Relaxed point defects in SnCaTe2 (P-3m1)

Each is one defect in a periodic cell, named by the atoms that it adds and removes. Nearby atoms may have rearranged, and its site needn't be the most stable one. Unless it was free, the lattice is the bulk crystal's, which may come from another functional.

One Te vacancy (Ca21Sn21Te41, charge +2), relaxed in r2SCAN:
83
Lattice="9.0225 7.8137 0 11.2781 -3.9069 0 4.5113 0 -22.4942" pbc="T T T"
Sn 4.511 0.002 -22.481
Te 11.192 -1.26 -20.673
Te 13.552 2.53 -20.673
Te 9.087 2.674 -20.677
Te 18.045 2.621 -20.612
Te 15.785 -1.353 -20.527
Te 22.618 2.642 -20.524
Te 15.732 6.558 -20.526
Ca 13.348 -2.488 -18.875
Ca 6.944 1.429 -18.875
Ca 13.54 5.004 -18.866
Ca 11.276 1.319 -18.814
Ca 15.807 1.296 -18.78
Ca 20.309 1.344 -18.786
Ca 18.013 5.225 -18.783
Te 9.001 0.035 -16.891
Te 13.517 -0.006 -16.897
Te 18.055 -0.005 -16.878
Te 11.289 3.928 -16.892
Te 15.777 3.922 -16.881
Te 20.307 3.941 -16.884
Sn 11.274 1.324 -15.091
Sn 15.846 1.273 -14.978
Sn 20.309 1.369 -14.991
Sn 17.987 5.186 -14.985
Sn 13.432 -2.535 -14.89
Sn 6.862 1.366 -14.884
Sn 13.54 5.111 -14.851
Te 11.362 -1.334 -13.174
Te 8.948 2.551 -13.168
Te 13.518 2.677 -13.158
Te 6.797 -1.316 -13.088
Te 15.778 -1.265 -13.083
Te 18.043 2.598 -13.135
Te 11.255 6.487 -13.094
Ca 4.513 0.003 -11.228
Ca 9.008 -0.014 -11.195
Ca 13.553 -0.008 -11.191
Ca 18.016 0.017 -11.209
Ca 11.28 3.929 -11.196
Ca 15.815 3.92 -11.212
Ca 20.307 3.881 -11.213
Te 13.541 -2.608 -9.394
Te 6.766 1.31 -9.397
Te 11.277 1.306 -9.43
Te 15.784 1.326 -9.384
Te 9.015 5.197 -9.395
Te 13.544 5.219 -9.398
Te 18.067 5.207 -9.394
Sn 6.777 -1.298 -7.509
Sn 11.288 -1.313 -7.507
Sn 15.782 -1.304 -7.503
Sn 9.018 2.599 -7.508
Sn 13.536 2.608 -7.505
Sn 18.05 2.596 -7.499
Sn 11.282 6.5 -7.502
Te 4.522 -0.016 -5.61
Te 9.025 -0.013 -5.609
Te 13.538 -0.011 -5.607
Te 6.773 3.883 -5.607
Te 11.28 3.897 -5.603
Te 15.791 3.886 -5.612
Te 20.308 3.895 -5.609
Ca 6.773 -1.325 -3.738
Ca 11.268 -1.314 -3.743
Ca 4.509 2.586 -3.736
Ca 9.027 2.591 -3.733
Ca 13.534 2.588 -3.735
Ca 18.048 2.577 -3.744
Ca 11.29 6.505 -3.74
Te 9.021 -2.643 -1.885
Te 2.235 1.309 -1.886
Te 6.764 1.286 -1.859
Te 11.274 1.295 -1.864
Te 15.784 1.283 -1.862
Te 9.046 5.21 -1.884
Te 13.543 5.194 -1.865
Sn 9.017 -0.055 -0.066
Sn 4.465 0.026 -0.063
Sn 6.819 3.928 -0.064
Sn 13.534 0.018 -0.028
Sn 11.291 3.899 -0.028
Sn 15.773 3.9 -0.025

One Te vacancy (Ca21Sn21Te41, charge -2, atomic moments summing to 1 μB), relaxed in r2SCAN:
83
Lattice="9.0225 7.8137 0 11.2781 -3.9069 0 4.5113 0 -22.4942" pbc="T T T"
Sn 15.758 -3.894 -22.48
Sn 13.517 -0.033 -22.474
Sn 17.984 -0.034 -22.474
Sn 11.248 3.913 -22.489
Te 13.52 2.625 -20.675
Te 17.995 2.585 -20.678
Te 15.778 6.517 -20.701
Te 11.289 -1.311 -20.645
Te 15.75 -1.313 -20.597
Te 8.995 2.604 -20.644
Te 22.521 2.64 -20.627
Ca 11.295 1.324 -18.772
Ca 20.252 1.322 -18.769
Ca 13.529 5.249 -18.783
Ca 18.026 5.195 -18.797
Ca 6.767 1.245 -18.717
Ca 15.729 1.353 -18.7
Ca 13.487 -2.604 -18.531
Te 9.088 -0.042 -16.967
Te 15.758 3.997 -16.961
Te 4.517 -0.018 -16.908
Te 13.498 0.048 -16.911
Te 18.014 -0.029 -16.924
Te 11.248 3.943 -16.945
Te 20.198 3.872 -16.916
Sn 15.771 1.061 -14.995
Sn 11.285 1.199 -14.983
Sn 6.54 1.418 -14.985
Sn 20.367 1.38 -14.966
Sn 18.067 5.212 -15.046
Sn 13.518 5.255 -15.022
Sn 15.723 -1.343 -13.262
Te 6.702 -1.3 -13.125
Te 11.225 -1.305 -13.125
Te 13.533 2.539 -13.122
Te 8.967 2.592 -13.132
Te 18.023 2.578 -13.135
Te 11.26 6.472 -13.11
Ca 20.294 3.904 -11.361
Ca 4.44 -0.036 -11.29
Ca 8.992 -0.015 -11.334
Ca 13.463 -0.048 -11.299
Ca 6.782 3.908 -11.286
Ca 11.257 3.877 -11.342
Ca 15.763 3.887 -11.334
Te 13.49 -2.63 -9.39
Te 6.724 1.289 -9.419
Te 11.242 1.282 -9.395
Te 15.76 1.277 -9.432
Te 9.01 5.207 -9.404
Te 13.516 5.178 -9.405
Te 18.018 5.185 -9.422
Sn 6.744 -1.34 -7.572
Sn 11.239 -1.34 -7.558
Sn 15.763 -1.332 -7.559
Sn 8.986 2.579 -7.557
Sn 13.503 2.572 -7.563
Sn 18.013 2.577 -7.577
Sn 11.244 6.479 -7.55
Te 4.486 -0.031 -5.622
Te 8.997 -0.034 -5.624
Te 13.508 -0.041 -5.623
Te 6.737 3.876 -5.624
Te 11.252 3.866 -5.622
Te 15.765 3.879 -5.626
Te 20.269 3.866 -5.623
Ca 6.744 -1.323 -3.747
Ca 11.253 -1.339 -3.75
Ca 4.487 2.572 -3.735
Ca 8.995 2.572 -3.744
Ca 13.511 2.567 -3.748
Ca 18.008 2.57 -3.744
Ca 11.248 6.478 -3.747
Te 8.993 -2.629 -1.905
Te 2.226 1.265 -1.904
Te 6.754 1.283 -1.9
Te 11.256 1.269 -1.913
Te 15.754 1.272 -1.896
Te 8.988 5.187 -1.91
Te 13.513 5.186 -1.916
Sn 4.508 -0.02 -0.004
Sn 11.247 3.888 -0.034
Sn 15.773 3.897 0.002

One Te vacancy (Ca21Sn21Te41, charge +1, atomic moments summing to 0.4 μB), relaxed in r2SCAN:
83
Lattice="9.0225 7.8137 0 11.2781 -3.9069 0 4.5113 0 -22.4942" pbc="T T T"
Sn 4.51 -0.002 -22.474
Te 11.238 -1.278 -20.639
Te 9.055 2.644 -20.649
Te 13.541 2.577 -20.639
Te 18.043 2.619 -20.616
Te 15.785 -1.341 -20.546
Te 22.605 2.639 -20.541
Te 15.742 6.548 -20.545
Ca 13.418 -2.528 -18.79
Ca 11.272 1.319 -18.773
Ca 15.796 1.303 -18.761
Ca 20.304 1.332 -18.77
Ca 6.88 1.387 -18.804
Ca 13.535 5.086 -18.779
Ca 18.026 5.223 -18.762
Te 9 0.023 -16.885
Te 13.526 0 -16.889
Te 18.048 0 -16.874
Te 11.274 3.934 -16.882
Te 15.787 3.92 -16.88
Te 20.306 3.922 -16.88
Sn 13.595 -2.622 -14.976
Sn 6.708 1.293 -14.977
Sn 11.278 1.323 -15.024
Sn 15.804 1.311 -14.977
Sn 20.296 1.318 -14.991
Sn 18.041 5.206 -14.982
Sn 13.549 5.302 -14.951
Te 11.355 -1.34 -13.182
Te 8.947 2.552 -13.178
Te 13.525 2.685 -13.173
Te 6.78 -1.302 -13.1
Te 15.779 -1.292 -13.091
Te 18.041 2.604 -13.119
Te 11.273 6.503 -13.107
Ca 4.511 0.003 -11.231
Ca 9.035 -0.01 -11.243
Ca 13.537 0.018 -11.244
Ca 18.035 0.007 -11.237
Ca 11.268 3.908 -11.249
Ca 15.794 3.915 -11.239
Ca 20.307 3.902 -11.243
Te 13.536 -2.591 -9.396
Te 6.778 1.306 -9.398
Te 11.279 1.307 -9.415
Te 15.787 1.315 -9.394
Te 9.023 5.208 -9.402
Te 13.53 5.213 -9.4
Te 18.058 5.21 -9.401
Sn 6.771 -1.304 -7.524
Sn 11.283 -1.312 -7.518
Sn 15.789 -1.305 -7.52
Sn 9.018 2.601 -7.52
Sn 13.537 2.603 -7.518
Sn 18.048 2.596 -7.515
Sn 11.28 6.507 -7.517
Te 4.52 -0.016 -5.612
Te 9.024 -0.014 -5.612
Te 13.537 -0.016 -5.611
Te 6.773 3.884 -5.608
Te 11.282 3.897 -5.608
Te 15.793 3.888 -5.613
Te 20.306 3.895 -5.61
Ca 6.773 -1.324 -3.734
Ca 11.272 -1.317 -3.736
Ca 4.51 2.585 -3.732
Ca 9.028 2.588 -3.732
Ca 13.534 2.586 -3.734
Ca 18.047 2.582 -3.738
Ca 11.287 6.501 -3.734
Te 9.021 -2.634 -1.876
Te 2.247 1.3 -1.877
Te 6.767 1.285 -1.859
Te 11.276 1.292 -1.866
Te 15.786 1.283 -1.864
Te 9.034 5.202 -1.88
Te 13.542 5.192 -1.866
Sn 4.481 0.016 -0.026
Sn 9.018 -0.04 -0.027
Sn 13.537 0.009 -0.012
Sn 6.806 3.92 -0.028
Sn 11.283 3.899 -0.01
Sn 15.779 3.902 -0.007

One Te vacancy (Ca21Sn21Te41, charge -1, atomic moments summing to 0.5 μB), relaxed in r2SCAN:
83
Lattice="9.0225 7.8137 0 11.2781 -3.9069 0 4.5113 0 -22.4942" pbc="T T T"
Sn 15.755 -3.878 -22.466
Sn 8.983 0.006 -22.484
Sn 13.502 -0.05 -22.474
Sn 17.979 -0.025 -22.47
Te 13.512 2.629 -20.673
Te 17.986 2.604 -20.68
Te 11.256 -1.291 -20.628
Te 15.731 -1.304 -20.557
Te 8.955 2.6 -20.633
Te 22.541 2.679 -20.59
Te 15.713 6.562 -20.621
Ca 20.257 1.349 -18.795
Ca 11.25 1.369 -18.785
Ca 13.471 5.195 -18.794
Ca 17.987 5.207 -18.802
Ca 6.697 1.281 -18.654
Ca 15.746 1.406 -18.675
Ca 13.435 -2.57 -18.566
Te 18.073 -0.007 -16.957
Te 13.458 0.09 -16.967
Te 15.708 4.098 -16.965
Te 9.051 -0.02 -16.932
Te 20.182 3.892 -16.924
Te 11.241 3.973 -16.936
Te 4.337 0.327 -16.417
Sn 15.737 0.96 -15.074
Sn 11.361 1.212 -14.977
Sn 20.354 1.422 -15.002
Sn 18.044 5.171 -15.048
Sn 13.497 5.293 -14.981
Sn 6.934 1.461 -14.896
Sn 15.479 -1.818 -13.922
Te 6.75 -1.316 -13.137
Te 11.223 -1.322 -13.146
Te 13.574 2.49 -13.138
Te 18.025 2.524 -13.131
Te 9.068 2.617 -13.061
Te 11.233 6.4 -13.072
Ca 4.447 -0.079 -11.351
Ca 20.289 3.89 -11.352
Ca 13.406 -0.061 -11.325
Ca 9.01 -0.038 -11.305
Ca 11.343 3.862 -11.28
Ca 15.795 3.866 -11.333
Ca 6.888 3.943 -11.241
Te 15.764 1.207 -9.523
Te 6.701 1.304 -9.49
Te 13.527 -2.626 -9.448
Te 11.259 1.267 -9.386
Te 9.052 5.201 -9.377
Te 13.56 5.18 -9.402
Te 18.031 5.173 -9.411
Sn 6.764 -1.348 -7.566
Sn 11.256 -1.342 -7.559
Sn 13.519 2.542 -7.567
Sn 4.495 2.572 -7.59
Sn 8.981 2.58 -7.55
Sn 18.044 2.563 -7.572
Sn 11.302 6.488 -7.546
Te 11.268 3.855 -5.654
Te 4.496 -0.034 -5.625
Te 9.007 -0.036 -5.623
Te 13.519 -0.046 -5.63
Te 6.749 3.867 -5.63
Te 15.773 3.88 -5.64
Te 20.271 3.852 -5.635
Ca 6.745 -1.329 -3.741
Ca 11.252 -1.334 -3.746
Ca 4.487 2.574 -3.734
Ca 8.996 2.572 -3.732
Ca 13.512 2.567 -3.742
Ca 18.003 2.569 -3.738
Ca 11.247 6.467 -3.742
Te 8.989 -2.624 -1.899
Te 2.222 1.269 -1.903
Te 6.735 1.285 -1.876
Te 11.244 1.283 -1.893
Te 15.743 1.276 -1.883
Te 8.973 5.191 -1.895
Te 13.51 5.185 -1.905
Sn 6.733 3.902 0.001
Sn 11.231 3.891 -0.033
Sn 15.747 3.918 -0.003

One Te vacancy (Ca21Sn21Te41, charge -3, atomic moments summing to 0.4 μB), loosely relaxed in r2SCAN:
83
Lattice="9.0225 7.8137 0 11.2781 -3.9069 0 4.5113 0 -22.4942" pbc="T T T"
Sn 15.763 -3.878 -22.466
Sn 13.544 -0.034 -22.466
Sn 17.985 -0.036 -22.468
Sn 11.253 3.908 -22.484
Te 11.3 -1.313 -20.678
Te 8.998 2.585 -20.656
Te 13.538 2.634 -20.675
Te 17.996 2.589 -20.697
Te 15.781 6.547 -20.696
Te 15.768 -1.301 -20.588
Te 22.517 2.639 -20.65
Ca 11.318 1.311 -18.787
Ca 20.238 1.304 -18.777
Ca 18.039 5.193 -18.819
Ca 13.52 5.285 -18.778
Ca 6.785 1.251 -18.597
Ca 15.748 1.379 -18.617
Ca 13.476 -2.599 -18.539
Te 9.162 -0.075 -17.008
Te 18.03 0.009 -16.955
Te 11.244 3.926 -16.966
Te 15.757 4.06 -17.003
Te 4.459 -0.004 -16.906
Te 13.49 0.037 -16.918
Te 20.207 3.852 -16.946
Sn 18.06 5.206 -15.086
Sn 11.271 1.176 -15.02
Sn 20.311 1.345 -15.011
Sn 13.494 5.271 -15.043
Sn 15.711 1.022 -14.839
Sn 6.473 1.397 -14.845
Sn 15.685 -1.363 -13.174
Te 6.72 -1.341 -13.126
Te 11.219 -1.305 -13.121
Te 8.965 2.588 -13.107
Te 13.508 2.584 -13.105
Te 18.028 2.573 -13.112
Te 11.249 6.452 -13.107
Ca 20.302 3.902 -11.375
Ca 4.462 -0.035 -11.343
Ca 8.992 -0.021 -11.346
Ca 13.484 -0.028 -11.344
Ca 18.021 -0.022 -11.317
Ca 11.237 3.882 -11.335
Ca 15.764 3.88 -11.333
Te 13.496 -2.628 -9.393
Te 6.734 1.281 -9.41
Te 11.245 1.28 -9.388
Te 15.761 1.286 -9.413
Te 8.993 5.206 -9.395
Te 13.516 5.183 -9.402
Te 18.025 5.185 -9.417
Sn 6.747 -1.332 -7.577
Sn 11.256 -1.348 -7.569
Sn 4.486 2.567 -7.568
Sn 8.993 2.571 -7.564
Sn 13.515 2.58 -7.574
Sn 18.006 2.574 -7.577
Sn 11.236 6.486 -7.567
Te 4.492 -0.031 -5.621
Te 9.003 -0.033 -5.622
Te 13.517 -0.046 -5.623
Te 6.738 3.877 -5.618
Te 11.253 3.867 -5.621
Te 15.767 3.881 -5.621
Te 20.273 3.867 -5.62
Ca 6.752 -1.321 -3.752
Ca 11.259 -1.333 -3.757
Ca 13.517 2.565 -3.758
Ca 11.25 6.477 -3.755
Ca 4.495 2.57 -3.739
Ca 8.999 2.575 -3.746
Ca 18.011 2.572 -3.746
Te 9.002 -2.622 -1.917
Te 2.23 1.268 -1.913
Te 6.76 1.281 -1.906
Te 11.265 1.275 -1.919
Te 15.757 1.268 -1.91
Te 8.99 5.192 -1.916
Te 13.517 5.186 -1.932
Sn 4.505 -0.012 -0.007
Sn 11.252 3.909 -0.025
Sn 15.77 3.892 -0.013

One Ca vacancy (Ca20Sn21Te42, charge -2), relaxed in r2SCAN:
83
Lattice="9.0225 7.8137 0 11.2781 -3.9069 0 4.5113 0 -22.4942" pbc="T T T"
Sn 15.789 3.905 -22.489
Te 15.833 -1.313 -20.58
Te 11.271 -1.246 -20.586
Te 9.022 2.616 -20.613
Te 13.539 2.623 -20.615
Te 18.032 2.627 -20.608
Te 22.509 2.593 -20.582
Te 15.791 6.514 -20.612
Ca 13.53 -2.588 -18.805
Ca 6.774 1.306 -18.778
Ca 11.283 1.328 -18.779
Ca 15.787 1.308 -18.794
Ca 20.284 1.32 -18.776
Ca 13.518 5.228 -18.794
Ca 18.05 5.235 -18.789
Te 4.502 0.01 -16.892
Te 9.023 0.015 -16.882
Te 13.534 0.01 -16.89
Te 18.038 0.015 -16.883
Te 11.273 3.923 -16.885
Te 15.782 3.922 -16.902
Te 20.291 3.93 -16.885
Sn 13.526 -2.601 -14.987
Sn 6.766 1.298 -14.978
Sn 11.282 1.308 -14.974
Sn 15.793 1.31 -14.983
Sn 20.293 1.306 -14.972
Sn 13.533 5.217 -14.981
Sn 18.043 5.21 -14.974
Te 6.754 -1.303 -13.109
Te 11.277 -1.309 -13.113
Te 15.785 -1.31 -13.118
Te 9.013 2.595 -13.109
Te 13.532 2.596 -13.11
Te 18.041 2.592 -13.11
Te 11.274 6.507 -13.11
Ca 4.505 0.017 -11.222
Ca 9.012 -0.007 -11.224
Ca 13.553 -0.012 -11.225
Ca 6.747 3.891 -11.223
Ca 11.28 3.902 -11.248
Ca 15.793 3.898 -11.227
Ca 20.307 3.916 -11.224
Te 13.538 -2.598 -9.387
Te 6.768 1.301 -9.387
Te 11.301 1.296 -9.435
Te 15.794 1.306 -9.391
Te 9.012 5.198 -9.436
Te 13.53 5.225 -9.43
Te 18.045 5.206 -9.445
Sn 6.719 -1.313 -7.523
Sn 11.307 -1.262 -7.514
Sn 13.504 2.516 -7.495
Sn 18.078 2.553 -7.524
Sn 8.967 2.668 -7.494
Sn 11.365 6.519 -7.496
Sn 4.516 2.594 -7.251
Te 4.513 -0.054 -5.65
Te 9.011 -0.005 -5.598
Te 13.509 -0.003 -5.644
Te 6.799 3.9 -5.645
Te 11.279 3.895 -5.587
Te 15.794 3.869 -5.601
Te 20.318 3.897 -5.596
Ca 6.757 -1.306 -3.73
Ca 11.298 -1.322 -3.726
Ca 8.996 2.577 -3.716
Ca 13.552 2.566 -3.719
Ca 18.033 2.565 -3.732
Ca 11.287 6.524 -3.717
Te 9.021 -2.624 -1.901
Te 11.281 1.288 -1.885
Te 9.021 5.192 -1.889
Te 13.527 5.196 -1.887
Te 2.232 1.286 -1.841
Te 6.781 1.272 -1.846
Te 15.794 1.307 -1.844
Sn 11.367 -3.826 -0.068
Sn 8.908 0.031 -0.071
Sn 15.82 3.794 -0.074
Sn 4.535 0.02 -0.042
Sn 13.536 -0.029 -0.039
Sn 6.737 3.923 -0.044

One Sn vacancy (Ca21Sn20Te42, charge -2), relaxed in r2SCAN:
83
Lattice="9.0225 7.8137 0 11.2781 -3.9069 0 4.5113 0 -22.4942" pbc="T T T"
Sn 17.985 -0.076 -22.475
Sn 20.398 3.898 -22.482
Sn 15.759 3.995 -22.482
Te 11.308 -1.289 -20.611
Te 15.792 -1.233 -20.597
Te 9.006 2.596 -20.608
Te 13.519 2.639 -20.609
Te 18.042 2.622 -20.608
Te 22.51 2.595 -20.609
Te 15.834 6.505 -20.609
Ca 13.566 -2.606 -18.852
Ca 13.533 5.265 -18.858
Ca 6.736 1.302 -18.845
Ca 11.28 1.322 -18.803
Ca 15.79 1.334 -18.809
Ca 20.29 1.323 -18.809
Ca 18.051 5.225 -18.81
Te 4.508 0.015 -16.891
Te 9.019 0.028 -16.879
Te 13.527 0.007 -16.883
Te 18.04 0.01 -16.867
Te 11.284 3.925 -16.881
Te 15.777 3.939 -16.869
Te 20.309 3.929 -16.871
Sn 13.528 -2.6 -14.995
Sn 6.769 1.314 -14.992
Sn 11.278 1.31 -14.999
Sn 15.785 1.31 -14.993
Sn 9.021 5.208 -14.992
Sn 13.531 5.21 -14.993
Sn 18.048 5.215 -14.992
Te 6.765 -1.304 -13.092
Te 11.279 -1.308 -13.095
Te 15.789 -1.302 -13.091
Te 9.019 2.6 -13.094
Te 13.529 2.607 -13.09
Te 18.044 2.601 -13.097
Te 11.271 6.509 -13.092
Ca 4.511 0.002 -11.25
Ca 9.024 -0.003 -11.246
Ca 13.534 0.001 -11.249
Ca 18.046 0.002 -11.248
Ca 11.279 3.91 -11.246
Ca 15.79 3.912 -11.25
Ca 20.302 3.909 -11.245
Te 13.543 -2.598 -9.403
Te 6.772 1.31 -9.399
Te 11.284 1.304 -9.405
Te 15.795 1.311 -9.402
Te 9.024 5.212 -9.404
Te 13.535 5.219 -9.401
Te 18.046 5.214 -9.403
Sn 6.766 -1.304 -7.503
Sn 11.282 -1.302 -7.499
Sn 15.794 -1.297 -7.502
Sn 9.03 2.601 -7.5
Sn 13.535 2.599 -7.496
Sn 18.044 2.596 -7.503
Sn 11.286 6.51 -7.5
Te 4.505 -0.017 -5.623
Te 9.038 -0.027 -5.625
Te 13.53 -0.015 -5.61
Te 6.776 3.901 -5.625
Te 11.288 3.905 -5.61
Te 15.794 3.883 -5.615
Te 20.306 3.895 -5.602
Ca 6.763 -1.315 -3.683
Ca 4.526 2.589 -3.682
Ca 9.024 2.578 -3.684
Ca 13.535 2.591 -3.69
Ca 11.28 -1.353 -3.633
Ca 18.075 2.61 -3.649
Ca 11.247 6.518 -3.641
Te 8.98 -2.595 -1.885
Te 2.303 1.316 -1.887
Te 6.772 1.288 -1.887
Te 11.295 1.275 -1.888
Te 15.807 1.315 -1.887
Te 9.021 5.145 -1.899
Te 13.504 5.2 -1.883
Sn 9.047 -0.08 -0.02
Sn 4.415 0.014 -0.016
Sn 6.824 3.99 -0.021

One interstitial Te atom (Ca21Sn21Te43, charge -2), loosely relaxed in r2SCAN:
85
Lattice="9.0225 7.8137 0 11.2781 -3.9069 0 4.5113 0 -22.4942" pbc="T T T"
Sn 13.541 -0.028 -22.479
Sn 20.301 3.9 -22.484
Sn 13.529 7.801 -22.471
Te 9.021 2.596 -20.77
Te 18.046 2.488 -20.685
Te 13.442 2.664 -20.682
Te 15.882 6.558 -20.676
Te 11.307 -1.297 -20.64
Te 15.795 -1.317 -20.618
Te 22.547 2.616 -20.617
Ca 15.588 1.383 -18.85
Ca 18.096 5 -18.876
Ca 13.685 5.337 -18.857
Ca 13.535 -2.591 -18.691
Ca 20.302 1.219 -18.702
Ca 6.839 1.33 -18.665
Ca 11.197 1.33 -18.681
Te 9.118 -0.601 -16.909
Te 13.429 0.045 -16.883
Te 4.578 0.073 -16.887
Te 8.999 2.637 -16.892
Te 20.341 3.783 -16.913
Te 15.82 3.943 -16.874
Te 17.478 0.295 -16.815
Te 11.841 4.17 -16.817
Sn 11.165 1.44 -15.087
Sn 8.997 5.072 -15.082
Sn 15.556 1.411 -14.971
Sn 6.825 1.454 -15.035
Sn 18.096 5.03 -14.983
Sn 13.727 5.36 -14.971
Sn 13.527 -2.605 -14.83
Te 11.321 -1.312 -13.078
Te 15.761 -1.31 -13.068
Te 11.283 6.545 -13.076
Te 6.938 -1.236 -12.985
Te 17.985 2.467 -12.987
Te 13.401 2.743 -12.967
Te 8.992 2.607 -12.917
Ca 4.552 -0.013 -11.282
Ca 13.527 0.055 -11.281
Ca 15.785 3.925 -11.276
Ca 20.268 3.891 -11.29
Ca 9.102 0.007 -11.194
Ca 6.731 3.87 -11.187
Ca 11.223 3.973 -11.193
Te 13.541 -2.591 -9.383
Te 6.769 1.281 -9.321
Te 11.311 1.328 -9.316
Te 15.773 1.312 -9.337
Te 8.997 5.239 -9.316
Te 13.539 5.233 -9.336
Te 18.058 5.202 -9.341
Sn 6.766 -1.313 -7.507
Sn 11.286 -1.321 -7.523
Sn 15.771 -1.313 -7.528
Sn 9.011 2.602 -7.5
Sn 13.545 2.599 -7.511
Sn 18.032 2.61 -7.499
Sn 11.284 6.529 -7.525
Te 4.521 -0.021 -5.58
Te 9.032 -0.02 -5.581
Te 13.532 -0.023 -5.582
Te 6.769 3.887 -5.577
Te 11.275 3.9 -5.591
Te 15.795 3.893 -5.559
Te 20.296 3.889 -5.576
Ca 6.775 -1.323 -3.718
Ca 11.276 -1.325 -3.723
Ca 4.512 2.58 -3.73
Ca 9.031 2.589 -3.729
Ca 13.523 2.581 -3.736
Ca 18.047 2.582 -3.718
Ca 11.286 6.481 -3.733
Te 9.025 -2.628 -1.87
Te 2.258 1.256 -1.902
Te 6.785 1.289 -1.903
Te 11.268 1.287 -1.898
Te 15.768 1.286 -1.904
Te 9.037 5.198 -1.893
Te 13.538 5.168 -1.893
Sn 13.525 -0.058 -0.041
Sn 4.554 -0.001 -0.039
Sn 6.729 3.917 -0.036
Sn 11.271 3.891 -0.024

One interstitial Te atom (Ca21Sn21Te43, charge -1, atomic moments summing to 0.6 μB), loosely relaxed in r2SCAN:
85
Lattice="9.0225 7.8137 0 11.2781 -3.9069 0 4.5113 0 -22.4942" pbc="T T T"
Sn 20.312 3.897 -22.491
Sn 13.516 7.793 -22.481
Te 9.031 2.601 -20.755
Te 11.312 -1.298 -20.665
Te 18.07 2.471 -20.674
Te 13.469 2.66 -20.674
Te 15.864 6.541 -20.673
Te 15.763 -1.302 -20.624
Te 22.531 2.616 -20.6
Ca 15.643 1.382 -18.857
Ca 18.083 4.998 -18.923
Ca 13.646 5.322 -18.86
Ca 6.765 1.329 -18.78
Ca 13.507 -2.585 -18.705
Ca 11.265 1.338 -18.712
Ca 20.316 1.167 -18.647
Te 9.398 -0.629 -16.942
Te 4.57 0.091 -16.88
Te 13.513 0.067 -16.855
Te 20.318 3.788 -16.869
Te 15.804 3.981 -16.881
Te 17.591 0.298 -16.812
Te 8.887 2.333 -16.847
Te 11.715 4.141 -16.848
Sn 11.29 1.411 -14.958
Sn 15.621 1.467 -14.993
Sn 9.072 5.095 -14.995
Sn 13.671 5.365 -15.011
Sn 13.487 -2.578 -14.89
Sn 6.646 1.53 -14.931
Sn 18.066 5.075 -14.897
Te 11.301 -1.293 -13.066
Te 11.247 6.525 -13.11
Te 15.706 -1.262 -13.029
Te 6.889 -1.227 -13.022
Te 18.049 2.495 -13.03
Te 13.416 2.72 -13.001
Te 9 2.62 -12.923
Ca 4.523 -0.003 -11.271
Ca 15.796 3.93 -11.269
Ca 20.289 3.906 -11.252
Ca 9.06 0.014 -11.19
Ca 13.502 0.068 -11.225
Ca 6.738 3.884 -11.177
Ca 11.229 3.965 -11.182
Te 13.541 -2.589 -9.384
Te 15.776 1.328 -9.353
Te 13.543 5.233 -9.362
Te 18.054 5.202 -9.357
Te 6.755 1.285 -9.338
Te 11.286 1.331 -9.32
Te 8.999 5.244 -9.323
Sn 6.765 -1.312 -7.508
Sn 11.285 -1.313 -7.515
Sn 15.781 -1.308 -7.522
Sn 9.006 2.607 -7.499
Sn 13.541 2.608 -7.513
Sn 18.035 2.611 -7.5
Sn 11.28 6.526 -7.519
Te 4.521 -0.017 -5.594
Te 9.029 -0.019 -5.592
Te 13.532 -0.018 -5.598
Te 6.765 3.887 -5.589
Te 11.277 3.898 -5.606
Te 15.796 3.896 -5.574
Te 20.303 3.89 -5.589
Ca 6.773 -1.322 -3.72
Ca 11.28 -1.325 -3.727
Ca 4.507 2.58 -3.731
Ca 9.031 2.589 -3.73
Ca 13.527 2.582 -3.736
Ca 18.051 2.579 -3.721
Ca 11.289 6.477 -3.732
Te 9.025 -2.629 -1.873
Te 2.254 1.251 -1.899
Te 6.777 1.293 -1.899
Te 11.273 1.286 -1.903
Te 15.773 1.28 -1.9
Te 9.042 5.194 -1.885
Te 13.543 5.168 -1.89
Sn 13.537 -0.06 -0.052
Sn 4.548 -0.001 -0.047
Sn 9.018 -0.022 -0.008
Sn 6.731 3.918 -0.033
Sn 11.284 3.87 -0.041
